Relaxed structures from a DFT study of the etch step (*O)(*Si)(*SiH)SiH + HCl(g) → (*O)(*SiH)SiHCl + *SiH (HCl breaking the Si-Si back bond; O inserted in one of its back bonds) on Si(100)-(2×1), with one H on each dimer atom

They can include metastable forms, forms that only their symmetry keeps from distorting, and reference structures, such as a clean host or a free molecule. Many lattices were held, and may come from another functional. Learned potentials proposed many of the starting structures, and made any amorphous part.

A slab (1 Cl, 25 H, 1 O and 56 Si atoms), relaxed in r2SCAN+rVV10 with the first 32 atoms held:
83
Lattice="10.8715 0 0 0 10.8715 0 0 0 25" pbc="T T F"
H 0.806 0.806 6.005
H 6.239 0.804 6
H 1.912 1.912 6.005
H 7.35 1.914 6
H 3.524 3.524 6.005
H 8.957 3.522 6
H 4.63 4.63 6.005
H 10.068 4.632 6
H 0.804 6.239 6
H 6.242 6.242 6.005
H 7.348 7.348 6.005
H 1.914 7.35 6
H 3.522 8.957 6
H 8.959 8.959 6.005
H 4.632 10.068 6
H 10.066 10.066 6.005
Si 0 0 6.928
Si 5.436 0 6.928
Si 2.718 2.718 6.928
Si 8.154 2.718 6.928
Si 0 5.436 6.928
Si 5.436 5.436 6.928
Si 2.718 8.154 6.928
Si 8.154 8.154 6.928
Si 4.077 1.359 8.287
Si 9.513 1.359 8.287
Si 1.359 4.077 8.287
Si 6.795 4.077 8.287
Si 4.077 6.795 8.287
Si 9.513 6.795 8.287
Si 1.359 9.513 8.287
Si 6.795 9.513 8.287
Si 8.129 0.023 9.64
Si 5.449 2.699 9.643
Si 10.858 2.734 9.639
Si 8.174 5.414 9.628
Si 2.696 5.46 9.643
Si 0.032 8.121 9.64
Si 5.407 8.18 9.644
Si 2.736 10.857 9.656
Si 1.369 1.382 10.949
Si 4.077 4.088 10.926
Si 6.799 6.796 10.901
Si 9.524 9.51 10.897
Si 9.504 4.067 11.049
Si 6.777 1.353 11.072
Si 1.364 6.785 11.092
Si 4.064 9.504 11.095
Si 5.465 5.43 12.225
Si 8.152 8.164 12.208
Si 0.018 10.845 12.223
Si 2.712 2.777 12.283
Si 8.161 2.701 12.445
Si 5.409 0.011 12.489
Si 10.836 5.429 12.454
Si 2.72 8.135 12.516
Si 9.536 1.215 13.67
Si 3.988 1.465 13.746
Si 6.766 4.141 13.696
Si 4.227 6.727 13.726
Si 9.438 6.885 13.692
Si 6.87 9.448 13.696
Si 1.256 3.936 13.755
Si 1.29 9.583 13.752
Si 0.389 2.119 14.924
Si 7.689 5.93 14.922
Si 6.014 7.65 14.906
Si 10.349 8.659 14.938
Si 8.636 10.341 14.925
Si 2.185 0.527 14.955
Si 5.052 3.178 14.971
O 2.011 4.725 15.002
Si 3.6 5.062 15.256
H 0.006 2.541 16.302
H 5.545 2.705 16.299
H 8.067 5.561 16.317
H 5.641 8.016 16.314
H 10.665 8.264 16.339
H 8.259 10.751 16.309
H 2.559 0.203 16.358
H 3.757 5.515 16.662
H 3.864 8.104 16.961
Cl 2.596 8.172 17.173

A slab (1 Cl, 25 H, 1 O and 56 Si atoms), relaxed in r2SCAN+rVV10 with the first 32 atoms held:
83
Lattice="10.8715 0 0 0 10.8715 0 0 0 25" pbc="T T F"
H 0.806 0.806 6.005
H 6.239 0.804 6
H 1.912 1.912 6.005
H 7.35 1.914 6
H 3.524 3.524 6.005
H 8.957 3.522 6
H 4.63 4.63 6.005
H 10.068 4.632 6
H 0.804 6.239 6
H 6.242 6.242 6.005
H 7.348 7.348 6.005
H 1.914 7.35 6
H 3.522 8.957 6
H 8.959 8.959 6.005
H 4.632 10.068 6
H 10.066 10.066 6.005
Si 0 0 6.928
Si 5.436 0 6.928
Si 2.718 2.718 6.928
Si 8.154 2.718 6.928
Si 0 5.436 6.928
Si 5.436 5.436 6.928
Si 2.718 8.154 6.928
Si 8.154 8.154 6.928
Si 4.077 1.359 8.287
Si 9.513 1.359 8.287
Si 1.359 4.077 8.287
Si 6.795 4.077 8.287
Si 4.077 6.795 8.287
Si 9.513 6.795 8.287
Si 1.359 9.513 8.287
Si 6.795 9.513 8.287
Si 8.138 0.016 9.649
Si 5.45 2.696 9.645
Si 8.184 5.41 9.627
Si 2.695 5.461 9.637
Si 0.013 8.134 9.628
Si 5.404 8.184 9.639
Si 10.867 2.723 9.651
Si 2.73 10.868 9.659
Si 4.073 4.088 10.923
Si 6.823 6.819 10.884
Si 9.56 9.54 10.924
Si 1.358 1.362 10.981
Si 6.774 1.342 11.077
Si 9.508 4.062 11.054
Si 1.332 6.784 11.054
Si 4.054 9.501 11.086
Si 5.515 5.423 12.186
Si 8.175 8.176 12.203
Si 2.71 2.781 12.292
Si 0.114 10.763 12.311
Si 8.179 2.675 12.443
Si 5.384 0.012 12.499
Si 10.843 5.434 12.457
Si 2.653 8.148 12.463
Si 9.584 1.204 13.646
Si 4.08 6.599 13.592
Si 6.754 4.107 13.675
Si 9.458 6.906 13.692
Si 6.927 9.506 13.682
Si 3.969 1.465 13.765
Si 1.264 3.948 13.772
Si 1.4 9.472 13.993
H 4.863 7.827 14.218
Si 0.387 2.141 14.934
Si 7.721 5.876 14.881
Si 8.669 10.378 14.943
Si 2.182 0.561 15.024
Si 5.046 3.172 14.981
O 2.024 4.723 15.029
Si 6.235 7.737 15.035
Si 10.325 8.653 15.014
Si 3.606 5.063 15.301
Cl 2.666 8.222 15.824
H 10.838 2.583 16.296
H 5.581 2.707 16.295
H 8.049 5.539 16.298
H 8.229 10.8 16.305
H 2.583 0.364 16.442
H 5.676 7.999 16.384
H 10.507 8.214 16.423
H 3.81 5.592 16.668

A slab (1 Cl, 25 H, 1 O and 56 Si atoms), relaxed in r2SCAN+rVV10 with the first 32 atoms held:
83
Lattice="10.8715 0 0 0 10.8715 0 0 0 25" pbc="T T F"
H 0.806 0.806 6.005
H 6.239 0.804 6
H 1.912 1.912 6.005
H 7.35 1.914 6
H 3.524 3.524 6.005
H 8.957 3.522 6
H 4.63 4.63 6.005
H 10.068 4.632 6
H 0.804 6.239 6
H 6.242 6.242 6.005
H 7.348 7.348 6.005
H 1.914 7.35 6
H 3.522 8.957 6
H 8.959 8.959 6.005
H 4.632 10.068 6
H 10.066 10.066 6.005
Si 0 0 6.928
Si 5.436 0 6.928
Si 2.718 2.718 6.928
Si 8.154 2.718 6.928
Si 0 5.436 6.928
Si 5.436 5.436 6.928
Si 2.718 8.154 6.928
Si 8.154 8.154 6.928
Si 4.077 1.359 8.287
Si 9.513 1.359 8.287
Si 1.359 4.077 8.287
Si 6.795 4.077 8.287
Si 4.077 6.795 8.287
Si 9.513 6.795 8.287
Si 1.359 9.513 8.287
Si 6.795 9.513 8.287
Si 8.128 0.023 9.642
Si 5.451 2.697 9.648
Si 10.858 2.736 9.646
Si 8.182 5.412 9.63
Si 2.697 5.454 9.64
Si 0.022 8.123 9.631
Si 5.405 8.185 9.638
Si 2.732 10.868 9.66
Si 4.073 4.084 10.932
Si 6.818 6.819 10.889
Si 9.536 9.522 10.898
Si 1.38 1.401 10.964
Si 6.779 1.349 11.082
Si 9.504 4.065 11.065
Si 1.331 6.763 11.067
Si 4.066 9.507 11.086
Si 5.519 5.413 12.191
Si 8.179 8.165 12.212
Si 0.035 10.847 12.227
Si 2.729 2.779 12.325
Si 2.667 8.14 12.45
Si 5.392 0.021 12.5
Si 8.158 2.704 12.463
Si 10.847 5.409 12.485
Si 4.095 6.597 13.595
Si 9.57 1.236 13.67
Si 6.701 4.091 13.717
Si 9.452 6.888 13.711
Si 6.936 9.513 13.675
Si 4.015 1.483 13.791
Si 1.288 3.941 13.823
Si 1.291 9.562 13.759
H 4.843 7.903 14.138
Si 7.685 5.879 14.886
Si 8.684 10.371 14.935
Si 2.216 0.487 14.961
Si 0.427 2.095 14.951
Si 4.911 3.296 15.007
Si 6.195 7.75 15.004
Si 10.361 8.659 14.971
O 1.966 4.74 15.095
Si 3.437 5.365 15.474
Cl 2.519 7.428 16.111
H 0.02 2.491 16.33
H 5.503 2.789 16.288
H 7.994 5.584 16.316
H 5.596 8.031 16.332
H 8.261 10.776 16.307
H 2.568 0.11 16.359
H 10.632 8.301 16.385
H 3.954 5.306 16.862

A slab (1 Cl, 25 H, 1 O and 56 Si atoms), relaxed in r2SCAN+rVV10 with the first 32 atoms held:
83
Lattice="10.8715 0 0 0 10.8715 0 0 0 25" pbc="T T F"
H 0.806 0.806 6.005
H 6.239 0.804 6
H 1.912 1.912 6.005
H 7.35 1.914 6
H 3.524 3.524 6.005
H 8.957 3.522 6
H 4.63 4.63 6.005
H 10.068 4.632 6
H 0.804 6.239 6
H 6.242 6.242 6.005
H 7.348 7.348 6.005
H 1.914 7.35 6
H 3.522 8.957 6
H 8.959 8.959 6.005
H 4.632 10.068 6
H 10.066 10.066 6.005
Si 0 0 6.928
Si 5.436 0 6.928
Si 2.718 2.718 6.928
Si 8.154 2.718 6.928
Si 0 5.436 6.928
Si 5.436 5.436 6.928
Si 2.718 8.154 6.928
Si 8.154 8.154 6.928
Si 4.077 1.359 8.287
Si 9.513 1.359 8.287
Si 1.359 4.077 8.287
Si 6.795 4.077 8.287
Si 4.077 6.795 8.287
Si 9.513 6.795 8.287
Si 1.359 9.513 8.287
Si 6.795 9.513 8.287
Si 8.129 0.023 9.64
Si 5.45 2.698 9.643
Si 10.858 2.735 9.64
Si 8.173 5.414 9.628
Si 2.697 5.459 9.643
Si 0.033 8.121 9.64
Si 5.407 8.181 9.644
Si 2.736 10.858 9.656
Si 1.37 1.382 10.949
Si 4.078 4.088 10.927
Si 6.8 6.797 10.901
Si 9.524 9.51 10.896
Si 9.502 4.067 11.048
Si 6.777 1.351 11.074
Si 1.366 6.785 11.091
Si 4.065 9.508 11.095
Si 5.466 5.43 12.225
Si 8.153 8.166 12.207
Si 0.017 10.846 12.223
Si 2.713 2.776 12.285
Si 8.16 2.699 12.446
Si 5.412 0.011 12.495
Si 10.834 5.431 12.45
Si 2.721 8.138 12.511
Si 9.536 1.212 13.673
Si 1.251 3.933 13.749
Si 6.771 4.147 13.697
Si 4.239 6.744 13.72
Si 9.44 6.887 13.689
Si 6.872 9.442 13.7
Si 1.29 9.582 13.748
Si 3.989 1.467 13.753
Si 0.39 2.118 14.925
Si 7.691 5.938 14.92
Si 6.015 7.656 14.93
Si 10.353 8.655 14.94
Si 8.638 10.337 14.928
Si 2.184 0.524 14.957
Si 5.059 3.182 14.977
O 2.009 4.73 14.993
Si 3.599 5.069 15.224
H 0.009 2.544 16.303
H 5.54 2.721 16.313
H 8.078 5.557 16.31
H 5.637 8.015 16.326
H 10.683 8.256 16.335
H 8.263 10.749 16.312
H 2.55 0.192 16.362
H 3.725 5.533 16.646
H 3.138 7.086 17.17
Cl 2.72 8.299 17.322

A slab (1 Cl, 25 H, 1 O and 56 Si atoms), relaxed in r2SCAN+rVV10 with the first 32 atoms held:
83
Lattice="10.8715 0 0 0 10.8715 0 0 0 25" pbc="T T F"
H 0.806 0.806 6.005
H 6.239 0.804 6
H 1.912 1.912 6.005
H 7.35 1.914 6
H 3.524 3.524 6.005
H 8.957 3.522 6
H 4.63 4.63 6.005
H 10.068 4.632 6
H 0.804 6.239 6
H 6.242 6.242 6.005
H 7.348 7.348 6.005
H 1.914 7.35 6
H 3.522 8.957 6
H 8.959 8.959 6.005
H 4.632 10.068 6
H 10.066 10.066 6.005
Si 0 0 6.928
Si 5.436 0 6.928
Si 2.718 2.718 6.928
Si 8.154 2.718 6.928
Si 0 5.436 6.928
Si 5.436 5.436 6.928
Si 2.718 8.154 6.928
Si 8.154 8.154 6.928
Si 4.077 1.359 8.287
Si 9.513 1.359 8.287
Si 1.359 4.077 8.287
Si 6.795 4.077 8.287
Si 4.077 6.795 8.287
Si 9.513 6.795 8.287
Si 1.359 9.513 8.287
Si 6.795 9.513 8.287
Si 8.129 0.023 9.64
Si 5.45 2.698 9.643
Si 10.858 2.735 9.64
Si 8.173 5.414 9.628
Si 2.698 5.459 9.643
Si 0.033 8.121 9.64
Si 5.407 8.181 9.644
Si 2.736 10.858 9.656
Si 1.369 1.382 10.949
Si 4.078 4.087 10.927
Si 6.8 6.797 10.901
Si 9.523 9.509 10.896
Si 9.502 4.067 11.048
Si 6.777 1.351 11.074
Si 1.366 6.785 11.091
Si 4.065 9.508 11.095
Si 5.466 5.43 12.224
Si 8.152 8.165 12.207
Si 0.016 10.846 12.222
Si 2.714 2.775 12.285
Si 8.161 2.699 12.446
Si 5.412 0.011 12.495
Si 10.834 5.43 12.45
Si 2.721 8.138 12.511
Si 9.536 1.213 13.674
Si 1.251 3.933 13.749
Si 6.771 4.146 13.698
Si 4.238 6.744 13.719
Si 9.439 6.887 13.688
Si 6.871 9.442 13.7
Si 1.289 9.582 13.747
Si 3.989 1.466 13.754
Si 0.39 2.118 14.925
Si 7.69 5.938 14.92
Si 6.015 7.656 14.929
Si 10.352 8.656 14.939
Si 8.637 10.337 14.927
Si 2.184 0.522 14.956
Si 5.059 3.182 14.977
O 2.01 4.729 14.993
Si 3.6 5.069 15.223
H 0.011 2.543 16.304
H 5.539 2.723 16.314
H 8.076 5.558 16.311
H 5.636 8.014 16.325
H 10.682 8.257 16.334
H 8.263 10.748 16.312
H 2.548 0.187 16.36
H 3.732 5.528 16.646
H 3.158 7.076 17.163
Cl 2.704 8.28 17.275

A slab (1 Cl, 25 H, 1 O and 56 Si atoms), relaxed in r2SCAN+rVV10 with the first 32 atoms held:
83
Lattice="10.8715 0 0 0 10.8715 0 0 0 25" pbc="T T F"
H 0.806 0.806 6.005
H 6.239 0.804 6
H 1.912 1.912 6.005
H 7.35 1.914 6
H 3.524 3.524 6.005
H 8.957 3.522 6
H 4.63 4.63 6.005
H 10.068 4.632 6
H 0.804 6.239 6
H 6.242 6.242 6.005
H 7.348 7.348 6.005
H 1.914 7.35 6
H 3.522 8.957 6
H 8.959 8.959 6.005
H 4.632 10.068 6
H 10.066 10.066 6.005
Si 0 0 6.928
Si 5.436 0 6.928
Si 2.718 2.718 6.928
Si 8.154 2.718 6.928
Si 0 5.436 6.928
Si 5.436 5.436 6.928
Si 2.718 8.154 6.928
Si 8.154 8.154 6.928
Si 4.077 1.359 8.287
Si 9.513 1.359 8.287
Si 1.359 4.077 8.287
Si 6.795 4.077 8.287
Si 4.077 6.795 8.287
Si 9.513 6.795 8.287
Si 1.359 9.513 8.287
Si 6.795 9.513 8.287
Si 2.728 0.007 9.63
Si 8.127 0.024 9.639
Si 5.452 2.699 9.643
Si 2.692 5.456 9.644
Si 0.029 8.115 9.638
Si 5.422 8.162 9.635
Si 10.854 2.742 9.651
Si 8.184 5.408 9.655
Si 1.365 1.38 10.948
Si 4.066 4.074 10.925
Si 6.781 6.768 10.935
Si 9.509 9.496 10.89
Si 4.082 9.54 11.01
Si 6.791 1.369 11.075
Si 9.538 4.079 11.105
Si 1.364 6.784 11.093
Si 8.165 8.132 12.215
Si 10.852 10.86 12.204
Si 2.742 2.734 12.291
Si 5.395 5.423 12.267
Si 2.723 8.225 12.395
Si 5.439 10.843 12.441
Si 8.14 2.733 12.479
Si 0.036 5.419 12.547
Si 4.186 6.887 13.641
Si 9.519 1.221 13.679
Si 4.01 1.361 13.714
Si 6.701 4.152 13.748
Si 9.426 6.853 13.73
Si 6.884 9.427 13.685
Si 1.261 9.572 13.681
Si 1.366 3.874 13.831
H 3.287 6.137 14.531
Si 2.185 0.45 14.929
Si 0.4 2.064 14.932
Si 5.958 7.694 14.931
Si 10.359 8.647 14.926
Si 8.64 10.331 14.923
Si 5.211 2.874 15.045
Si 7.624 5.956 14.959
O 2.253 4.458 15.118
H 5.954 2.143 16.117
Si 3.419 3.93 16.14
H 2.557 0.05 16.317
H 0.041 2.471 16.322
H 5.564 8.116 16.304
H 10.756 8.29 16.318
H 8.26 10.73 16.309
H 8 5.591 16.356
H 2.818 2.944 17.073
Cl 4.014 5.511 17.314

A slab (1 Cl, 25 H, 1 O and 56 Si atoms), relaxed in r2SCAN+rVV10 with the first 32 atoms held:
83
Lattice="10.8715 0 0 0 10.8715 0 0 0 25" pbc="T T F"
H 0.806 0.806 6.006
H 6.239 0.804 6
H 1.912 1.912 6.006
H 7.35 1.914 6
H 3.524 3.524 6.006
H 8.957 3.522 6
H 4.63 4.63 6.006
H 10.068 4.632 6
H 0.804 6.239 6
H 6.242 6.242 6.006
H 7.348 7.348 6.006
H 1.914 7.35 6
H 3.522 8.957 6
H 8.959 8.959 6.006
H 4.632 10.068 6
H 10.066 10.066 6.006
Si 0 0 6.928
Si 5.436 0 6.928
Si 2.718 2.718 6.928
Si 8.154 2.718 6.928
Si 0 5.436 6.928
Si 5.436 5.436 6.928
Si 2.718 8.154 6.928
Si 8.154 8.154 6.928
Si 4.077 1.359 8.287
Si 9.513 1.359 8.287
Si 1.359 4.077 8.287
Si 6.795 4.077 8.287
Si 4.077 6.795 8.287
Si 9.513 6.795 8.287
Si 1.359 9.513 8.287
Si 6.795 9.513 8.287
Si 2.728 0.009 9.632
Si 8.127 0.024 9.639
Si 5.451 2.698 9.644
Si 2.693 5.455 9.645
Si 0.03 8.114 9.639
Si 5.421 8.166 9.637
Si 10.856 2.742 9.65
Si 8.184 5.409 9.654
Si 4.063 4.07 10.928
Si 6.782 6.77 10.933
Si 9.508 9.495 10.89
Si 1.366 1.382 10.951
Si 4.084 9.547 11.016
Si 6.79 1.366 11.077
Si 9.539 4.079 11.102
Si 1.364 6.781 11.093
Si 8.162 8.134 12.219
Si 10.854 10.858 12.201
Si 2.739 2.736 12.304
Si 5.401 5.417 12.26
Si 2.722 8.227 12.393
Si 8.146 2.728 12.473
Si 0.036 5.415 12.547
Si 5.434 10.852 12.458
Si 4.197 6.89 13.626
Si 9.524 1.219 13.674
Si 4.002 1.372 13.741
Si 6.707 4.145 13.738
Si 9.431 6.856 13.726
Si 6.884 9.43 13.694
Si 1.265 9.576 13.681
Si 1.359 3.872 13.845
H 3.292 6.153 14.523
Si 2.179 0.447 14.946
Si 0.392 2.061 14.946
Si 7.633 5.947 14.948
Si 5.965 7.683 14.929
Si 10.363 8.648 14.924
Si 8.645 10.333 14.925
Si 5.199 2.908 15.055
O 2.227 4.478 15.13
Si 3.506 4.175 16.104
H 5.939 2.213 16.151
H 2.547 0.015 16.323
H 10.866 2.461 16.325
H 8.003 5.58 16.346
H 5.549 8.067 16.309
H 10.76 8.288 16.316
H 8.27 10.735 16.312
H 3.934 5.451 16.716
Cl 2.859 3 17.676
